Relaxed structures: amorphous Ta63Ti31Al6 oxide

A learned potential made each cell by melting and quenching, and DFT then relaxed it at 0 K.

A cell of the glass, with its volume free (Al2O71Ta20Ti9), relaxed in r2SCAN+rVV10:
102
Lattice="10.9811 0 0 0 10.9811 0 0 0 10.9811" pbc="T T T"
O 2.249 1.274 0.085
O 10.73 6.581 0.249
O 6.373 6.891 0.474
Ti 8.439 9.289 0.522
Ti 3.462 2.517 0.72
O 9.472 2.483 0.665
O 7.908 4.711 0.736
O 4.706 0.651 0.783
O 5.151 3.262 0.937
Ta 5.952 4.949 1.104
O 6.413 9.604 1.272
O 2.922 7.935 1.43
Ta 4.936 7.932 1.469
O 1.13 10.169 1.47
O 8.886 7.918 1.561
O 4.502 6.06 1.729
O 9.225 10.67 1.673
Ti 8.769 1.555 1.996
O 6.988 1.152 2.138
O 2.529 3.216 2.092
Ta 10.296 6.538 2.116
O 0.185 4.84 2.326
O 4.19 9.524 2.575
Al 10.766 10.724 2.552
Ta 5.595 0.026 2.694
O 0.696 7.554 2.711
Ta 2.162 9.03 2.746
O 6.509 4.742 2.888
O 10.369 1.371 3.095
O 6.196 7.686 3.053
O 8.396 2.884 3.335
O 4.394 1.21 3.505
Ta 1.498 4.026 3.504
O 8.939 6.285 3.523
O 2.228 10.817 3.783
O 0.128 9.589 3.852
O 2.203 5.486 4.349
Ta 7.593 7.472 4.254
O 8.616 9.048 4.325
O 6.215 10.383 4.36
Ta 7.134 3.921 4.468
O 2.702 8.334 4.505
Ti 9.753 2.478 4.717
O 2.37 2.655 4.731
O 0.042 3.703 4.664
Ta 3.062 0.973 4.937
O 5.592 3.137 5.057
O 6.949 5.721 5.256
Ta 10.301 8.714 5.341
O 0.474 7.234 5.622
O 10.394 1.115 5.696
O 8.46 3.331 5.723
O 4.218 6.394 5.691
Ta 2.397 6.957 5.663
O 6.349 8.123 5.832
O 8.974 7.319 6.001
O 4.69 0.694 6.136
Ti 5.917 10.012 6.168
O 2.219 0.383 6.725
Ta 5.779 6.444 6.718
O 10.834 9.779 6.719
Ti 5.171 2.801 6.903
O 10.236 4.767 7.02
O 7.259 10.548 7.14
Ta 0.236 0.656 7.353
O 6.698 2.182 7.423
O 2.568 7.774 7.394
O 5.125 4.66 7.463
O 4.504 9.553 7.452
O 0.763 2.493 7.605
O 2.442 4.877 7.731
O 7.447 6.292 7.73
Ta 9.404 6.394 7.662
Al 3.887 0.382 7.862
O 3.875 2.221 7.974
O 9.391 0.828 8.125
Ta 0.678 4.277 8.166
O 5.297 7.286 8.397
O 9.795 8.093 8.381
Ta 7.593 0.917 8.606
O 0.315 6.253 8.633
Ta 3.573 8.453 8.886
O 5.538 0.426 8.974
Ta 3.916 4.955 9.134
O 0.592 0.153 9.21
O 3.176 10.447 9.282
O 7.929 2.726 9.461
O 8.733 5.715 9.512
O 3.306 6.606 9.71
Ti 6.995 6.77 9.662
O 10.827 3.915 9.817
Ta 0.067 7.804 9.84
O 7.615 8.365 9.927
O 1.766 8.644 9.908
O 5.657 5.048 9.991
O 7.533 0.021 10.348
O 3.124 3.77 10.31
Ta 8.98 3.863 10.418
Ti 1.684 10.685 10.487
O 4.695 8.831 10.588
Ti 5.614 10.592 10.614
O 10.1 9.214 10.651

A cell of the glass, with its volume free (Al2O68Ta18Ti10), relaxed in r2SCAN+rVV10:
98
Lattice="10.8742 0 0 0 10.8742 0 0 0 10.8742" pbc="T T T"
O 2.085 7.372 0.043
Ta 10.567 8.959 0.033
O 8.868 9.614 0.016
O 9.279 4 0.165
O 6.493 8.434 0.503
O 0.491 10.567 0.664
O 7.278 1.147 0.886
O 2.029 3.286 0.923
O 5.635 5.467 0.946
O 8.122 6.382 0.908
Ta 0.944 1.531 1.072
Ta 7.316 10.202 1.196
O 10.515 7.969 1.628
O 3.175 5.263 1.729
Ti 6.507 6.876 1.657
Ti 2.826 6.975 1.682
O 5.465 10.508 1.798
O 10.334 2.262 1.863
Al 9.3 3.712 1.95
O 4.453 7.766 2.084
O 10.419 5.049 2.409
O 2.203 1.714 2.63
Ti 3.071 3.68 2.636
O 8.612 10.245 2.662
O 7.81 3.742 2.76
O 2.747 9.596 2.839
O 4.776 3.507 2.951
O 1.684 7.033 3.039
O 6.63 8.593 2.977
Ta 10.66 6.737 3.097
Ta 4.651 9.437 3.07
Al 6.333 4.274 3.416
O 6.328 6.117 3.411
O 0.337 0.076 3.483
Ti 2.15 0.245 3.712
O 8.793 6.893 3.668
O 4.209 0.469 3.904
O 2.268 4.274 4.228
Ti 7.356 7.547 4.342
Ta 9.606 10.265 4.269
O 10.589 8.493 4.423
O 8.83 1.007 4.995
O 0.259 6.069 4.995
O 4.774 9.19 5.026
O 6.221 4.243 5.211
O 8.114 9.094 5.236
O 2.215 0.763 5.519
Ta 4.588 0.5 5.76
O 6.422 0.498 5.942
Ta 1.472 4.679 5.875
O 2.111 8.427 5.894
O 4.503 6.645 5.98
Ti 0.403 7.707 6.005
O 10.681 10.543 6.102
O 0.732 3.044 6.231
O 7.247 6.816 6.194
O 4.384 2.268 6.305
Ti 5.886 5.481 6.359
Ta 3.865 8.302 6.658
Ta 8.136 1.016 6.799
Ta 0.772 1.052 6.838
O 3.015 4.528 6.914
O 9.767 7.923 7.094
Ta 7.982 8.394 7.244
O 3.846 10.335 7.19
O 1.019 6.295 7.258
O 9.893 1.755 7.584
O 5.744 8.626 7.57
O 8.231 10.274 7.669
Ti 4.025 3.253 7.782
O 7.148 2.117 7.942
O 5.459 4.562 7.896
O 3.034 7.615 8.232
O 1.538 0.138 8.251
O 2.46 2.406 8.406
O 9.562 4.522 8.633
O 4.821 1.503 8.972
O 7.661 7.99 9.03
Ta 1.423 7.034 9.131
Ta 3.263 0.379 9.18
O 0.662 8.804 9.21
Ti 9.793 2.856 9.295
O 7.256 5.511 9.317
Ta 5.751 8.632 9.547
O 1.339 5.107 9.608
O 3.843 4.101 9.699
O 5.027 6.901 9.74
O 4.09 9.641 9.742
O 8.649 1.638 9.836
Ta 6.733 1.559 9.866
Ti 2.083 3.568 9.987
Ta 5.547 5.01 9.988
O 10.319 6.944 10.028
O 6.533 10.473 9.988
O 0.483 2.34 10.139
Ta 8.928 5.644 10.158
O 6.249 3.258 10.464
O 2.644 0.952 10.791

A cell of the glass, with its volume free (Al2O71Ta20Ti9), relaxed in r2SCAN+rVV10:
102
Lattice="11.018 0 0 0 11.018 0 0 0 11.018" pbc="T T T"
O 4.312 3.864 0.141
O 0.337 2.931 0.336
O 3.863 6.839 0.257
O 10.563 9.599 0.32
Ta 1.683 10.005 0.35
O 5.447 0.953 0.543
Ti 8.626 6.495 0.501
Ta 5.416 5.534 0.559
O 6.81 6.81 0.663
O 10.58 5.76 0.842
Ta 4.058 2.107 1.09
O 7.822 10.855 1.086
Ta 4.651 10.065 1.41
Ta 9.639 10.977 1.388
O 3.17 0.43 1.485
O 0.739 0.24 1.633
O 6.398 4.471 1.819
O 2.806 9.092 1.761
Ti 0.803 2.072 1.879
O 1.604 6.478 2
O 9.843 1.745 2.148
Ti 3.202 7.19 2.056
O 2.441 2.941 2.202
O 4.303 5.63 2.339
O 8.983 6.827 2.419
O 4.944 8.489 2.63
O 5.014 2.589 2.784
Ta 10.903 5.904 2.76
O 5.439 11.013 2.988
O 9.492 10.094 3.093
O 9.761 4.396 3.215
O 7.711 2.007 3.443
Ti 5.428 4.526 3.413
O 0.457 2.522 3.708
Ta 9.452 2.611 3.913
Ti 7.776 6.972 3.865
O 6.285 6.066 3.999
O 0.008 7.244 4.041
O 2.822 1.276 4.066
Ta 5.987 1.437 4.113
O 1.257 4.984 4.08
O 2.935 7.423 4.076
Ta 2.269 3.198 4.341
O 7.435 8.667 4.362
Ti 4.341 8.577 4.468
O 3.882 4.128 4.631
Ta 8.539 10.179 4.732
O 6.277 3.431 4.891
O 9.76 0.962 4.979
O 3.626 10.06 5.09
O 7.074 0.236 5.204
O 8.623 6.344 5.337
Ta 1.483 6.62 5.31
Ti 2.987 0.712 5.712
O 9.318 3.469 5.687
O 4.811 1.579 5.769
O 2.1 2.492 6.048
O 4.872 7.77 5.984
O 1.337 8.32 6.136
O 9.6 9.775 6.172
Al 10.58 0.244 6.371
O 2.859 6.037 6.416
O 1.293 10.908 6.432
Ta 9.416 5.143 6.476
O 0.145 5.756 6.485
Ta 5.387 3.391 6.652
O 5.45 5.256 7
Ta 4.346 6.722 7.509
O 6.875 3.021 7.656
Ta 1.642 9.318 7.668
O 10.345 1.055 7.866
O 3.346 10.25 7.896
O 4.007 3.113 7.99
O 8.427 5.178 8.019
O 2.635 7.768 8.376
O 0.011 9.189 8.537
O 5.224 7.991 8.642
O 5.812 0.003 8.837
O 1.209 3.245 8.973
O 3.575 5.547 9.004
Ti 4.647 9.682 9.121
O 9.802 3.314 9.189
O 0.433 6.074 9.226
Ta 7.757 3.759 9.308
Ta 0.005 1.643 9.457
Ta 3.022 3.651 9.534
O 8.364 10.117 9.483
Al 9.774 9.102 9.77
O 1.242 0.183 9.863
Ti 2.162 6.659 9.948
O 6.323 4.773 9.961
O 7.433 2.041 10.052
Ta 7.06 0.148 10.292
Ta 10.918 4.624 10.274
O 9.123 7.572 10.265
O 3.011 1.996 10.458
O 3.5 9.963 10.579
O 9.804 0.959 10.669
O 8.811 4.823 10.678
O 1.903 4.908 10.744
O 1.52 8.214 10.697
O 5.858 9.581 10.997

A cell of the glass, with its volume free (AlO69Ta19Ti10), relaxed in r2SCAN+rVV10:
99
Lattice="11.0158 0 0 0 11.0158 0 0 0 11.0158" pbc="T T T"
O 5.339 0.914 0.105
O 3.454 2.305 0.096
Ta 1.22 10.066 0.236
O 5.805 3.89 0.336
O 8.463 10.643 0.66
Ti 4.589 5.413 1.021
Ta 1.225 6.061 1.095
O 3.062 6.366 1.243
O 10.723 9.725 1.202
O 0.788 2.396 1.358
O 8.987 7.73 1.465
O 6.831 1.474 1.646
Ta 4.98 2.355 1.562
O 2.374 10.527 1.597
O 5.667 6.56 1.919
O 4.067 4.036 2.24
Ta 8.972 9.652 2.214
O 9.121 2.937 2.258
O 0.325 4.931 2.324
O 0.977 7.521 2.47
O 7.133 9.167 2.54
Ti 10.816 3.197 2.603
O 4.109 1.161 2.69
Ti 5.844 8.037 2.98
O 6.094 3.188 3.147
O 4.365 9.102 3.079
O 8.829 0.349 3.181
Ti 3.303 10.543 3.199
Ta 7.751 1.878 3.288
O 9.932 9.141 3.785
O 1.584 10 4.042
Ta 0.513 8.215 4.11
O 0.069 2.421 4.317
Ti 4.911 4.031 4.337
O 6.44 0.93 4.404
O 6.435 7.353 4.58
O 8.307 3.148 4.673
O 3.592 5.297 4.66
O 10.513 6.719 4.758
O 3.609 0.005 5.094
O 2.237 7.754 5.056
O 4.274 2.72 5.425
O 6.186 4.623 5.625
Ti 5.296 0.776 5.797
Ti 1.914 10.351 5.895
Ta 10.993 2.293 6.133
Ta 2.836 6.333 6.058
O 0.353 9.072 6.222
O 8.29 5.648 6.313
Ti 10.37 5.87 6.331
Ta 6.558 6.603 6.288
Ta 7.953 3.64 6.419
O 1.158 5.574 6.412
O 0.786 0.628 6.523
O 1.666 3.085 6.514
O 10.035 3.986 6.639
O 4.658 6.976 6.591
O 9.145 1.773 6.744
O 6.709 2.142 6.679
O 6.292 10.618 6.748
Ta 3.398 3.037 7.226
O 2.831 9.635 7.243
O 7.219 8.04 7.341
O 8.987 10.123 7.286
O 4.187 1.232 7.436
O 3.611 4.883 7.478
Ta 7.746 0.609 7.589
O 10.249 7.079 7.652
Ta 10.36 8.963 7.85
O 2.675 7.087 8.127
O 6.117 5.834 8.22
Al 4.352 6.319 8.446
O 7.837 3.834 8.491
O 4.981 3.223 8.776
O 2.575 2.359 8.881
O 6.265 1.036 8.969
Ta 2.928 8.817 8.951
O 0.759 9.409 9.025
O 4.805 8.078 9.082
O 8.655 0.767 9.239
Ta 6.776 8.192 9.209
O 9.014 8.347 9.441
Ta 4.317 1.282 9.483
O 10.882 2.957 9.51
Ti 6.042 4.392 9.559
O 3.548 10.605 9.57
Ti 9.142 3.486 9.796
O 6.78 9.829 9.955
O 4.553 5.571 10.093
O 1.071 0.712 10.449
O 7.193 6.869 10.475
Ta 1.453 2.647 10.574
O 9.195 5.087 10.632
Ta 7.33 0.745 10.727
O 2.323 8.535 10.736
O 8.065 2.549 10.831
Ta 9.177 7.003 10.819
O 0.097 6.941 10.868
O 1.587 4.528 10.968

A cell of the glass, with its volume free (Al2O71Ta20Ti9), relaxed in r2SCAN+rVV10:
102
Lattice="10.7879 0 0 0 10.7879 0 0 0 10.7879" pbc="T T T"
Ti 10.287 7.145 0.016
O 2.712 2.25 0.276
O 5.476 6.087 0.317
O 6.34 9.076 0.324
O 8.879 10.203 0.314
O 8.284 7.307 0.484
O 3.46 4.914 0.604
O 3.67 7.913 0.601
Ti 4.613 9.515 0.637
Ti 1.658 5.179 0.706
O 10.766 1.175 0.828
Ti 7.359 5.838 0.863
O 8.69 4.538 1
Ta 8.609 1.116 1.272
O 0.682 3.666 1.416
O 10.425 8.393 1.539
Ta 0.538 10.21 1.723
O 6.905 0.769 1.843
O 10.725 5.98 1.771
Ta 4.318 6.23 1.897
O 2.346 6.25 2.329
O 1.919 8.824 2.294
O 4.553 10.294 2.262
O 9.122 2.525 2.585
Ta 9.939 4.18 2.627
O 6.597 6.31 2.56
O 9.54 10.623 2.624
Ta 0.807 7.475 2.89
O 4.647 4.767 3.008
O 4.544 7.806 3.018
O 1.482 0.343 3.105
Ti 5.725 0.408 3.257
O 5.276 2.2 3.346
O 8.831 5.339 3.645
O 8.379 8.051 4.039
O 0.049 8.994 4.083
O 7.261 10.489 4.159
O 0.348 3.795 4.262
Ta 7.434 6.482 4.331
Ta 9.002 9.853 4.423
Ta 4.929 3.572 4.502
O 0.747 6.415 4.541
O 3.298 6.157 4.807
Ta 4.038 7.808 4.826
Ti 1.28 10.591 4.845
O 10.247 0.624 4.925
O 4.776 0.175 4.973
O 3.127 3.665 5.04
O 6.437 4.788 4.953
O 2.42 8.863 5.037
Ta 1.716 4.965 5.328
O 5.884 7.41 5.39
O 8.827 3.209 5.544
O 1.643 1.373 5.644
Ta 10.747 2.359 5.832
O 5.805 2.759 6.072
O 8.1 6.141 6.226
O 8.998 9.594 6.351
Ta 7.534 4.017 6.531
Ta 5.652 0.553 6.574
O 7.488 0.97 6.566
O 1.026 3.748 6.79
O 3.74 7.785 6.821
Ti 1.727 8.063 6.862
O 1.138 9.838 6.895
O 1.96 5.924 7
O 5.863 9.498 7.024
O 10.68 7.321 7.119
O 9.955 1.688 7.32
Ti 8.799 0.174 7.535
Ta 5.578 7.685 7.613
O 9.036 4.693 7.755
O 4.456 1.059 7.894
O 5.684 5.622 7.862
Ta 9.166 6.669 7.934
O 7.404 3.07 8.216
Al 2.213 4.7 8.311
O 7.474 7.648 8.436
O 3.619 3.607 8.511
O 2.048 8.499 8.66
O 7.565 10.378 8.813
Ta 1.171 10.362 8.868
O 10.198 10.62 8.888
O 1.869 1.317 8.965
O 3.383 5.94 9.106
O 4.716 8.14 9.138
O 9.717 8.178 9.405
Ta 4.996 4.835 9.528
Ta 3.879 1.854 9.613
O 10.281 2.908 9.57
Ta 8.628 3.772 9.588
O 9.691 5.727 9.661
Al 3.008 7.511 9.796
O 1.41 4.337 9.854
O 7.06 4.982 9.939
Ta 7.893 9.041 10.065
O 5.272 3.023 10.193
O 4.209 0.086 10.311
O 8.1 2.208 10.64
O 1.338 6.875 10.567
Ti 0.927 2.473 10.652
O 1.347 9.956 10.754

A cell of the glass, with its volume free (Al2O68Ta18Ti10), relaxed in r2SCAN+rVV10:
98
Lattice="11.0165 0 0 0 11.0165 0 0 0 11.0165" pbc="T T T"
O 0.284 2.96 0.074
Ti 7.277 4.465 0.089
O 7.428 6.233 0.068
O 6.061 8.653 0.056
Al 2.851 10.709 0.119
O 2.859 3.922 0.6
O 3.488 9.03 0.619
O 4.173 6.326 0.682
Ta 7.925 8.028 0.721
O 8.696 3.474 0.798
Ti 10.27 4.261 0.797
Ti 6.126 10.632 1.062
O 10.847 0.651 1.345
O 7.79 9.819 1.32
Ta 4.539 4.433 1.378
Al 0.497 7.178 1.461
O 6.837 1.237 1.678
O 0.659 5.419 1.742
O 9.768 7.587 1.693
O 2.392 10.821 1.94
O 6.501 4.206 1.991
O 4.487 2.741 2.269
O 5.049 10.286 2.402
O 7.369 7.212 2.489
O 1.613 8.133 2.501
Ti 3.526 9.262 2.581
Ta 1.075 0.929 2.832
O 9.463 5.044 2.768
Ta 6.308 2.483 2.917
O 0.37 2.796 2.923
O 4.385 5.367 3.109
Ta 8.928 6.805 3.38
O 4.602 8.03 3.52
Ta 0.295 4.575 3.592
O 2.536 1.414 4.039
O 0.015 6.71 4.025
O 0.106 10.891 3.957
O 9.088 8.686 4.07
O 7.706 2.994 4.196
O 2.018 4.716 4.202
O 8.382 0.382 4.431
O 5.373 1.661 4.406
O 2.812 9.469 4.367
Ta 1.322 8.099 4.453
Ti 3.674 5.362 4.696
Ta 9.623 10.062 5.13
O 8.507 6.214 5.158
O 2.606 6.999 5.202
O 10.463 4.313 5.288
O 5.423 10.118 5.339
Ti 8.39 1.882 5.437
Ta 3.763 1.964 5.373
Ta 4.509 8.439 5.367
O 4.14 3.784 5.49
O 0.204 8.984 5.678
O 4.912 6.444 5.819
O 10.104 1.193 6.143
O 1.933 2.438 6.301
Ta 9.353 5.259 6.558
O 8.48 9.834 6.63
O 7.158 1.402 6.735
O 6.185 8.275 6.662
Ti 6.664 10.282 6.704
O 8.608 3.49 6.863
O 3.31 8.827 6.871
O 4.219 1.092 7
Ta 0.682 1.448 7.142
O 5.852 4.461 7.441
Ta 6.123 6.456 7.405
O 1.376 10.79 7.374
O 10.688 5.946 7.63
O 7.935 6.154 7.64
Ta 7.014 3.126 8.003
Ta 2.201 9.219 8.281
O 5.882 10.454 8.286
O 0.426 8.404 8.419
Ta 4.661 0.862 8.926
O 0.605 2.152 8.86
O 5.399 6.88 9.033
O 3.525 2.477 9.113
O 6.214 1.897 9.184
O 3.245 10.496 9.249
O 7.889 3.934 9.375
O 1.634 4.921 9.36
Ti 0.372 6.21 9.383
O 2.943 7.815 9.352
O 10.018 10.92 9.644
Ti 10.623 9.184 9.885
Ta 2.085 3.176 10.102
O 9.037 8.347 10.23
O 10.152 5.357 10.361
O 1.15 10.109 10.497
Ti 0.184 0.918 10.642
Ta 4.44 7.691 10.565
O 5.489 4.166 10.752
O 0.593 7.512 10.762
O 4.746 0.329 10.885
O 2.085 1.324 10.903
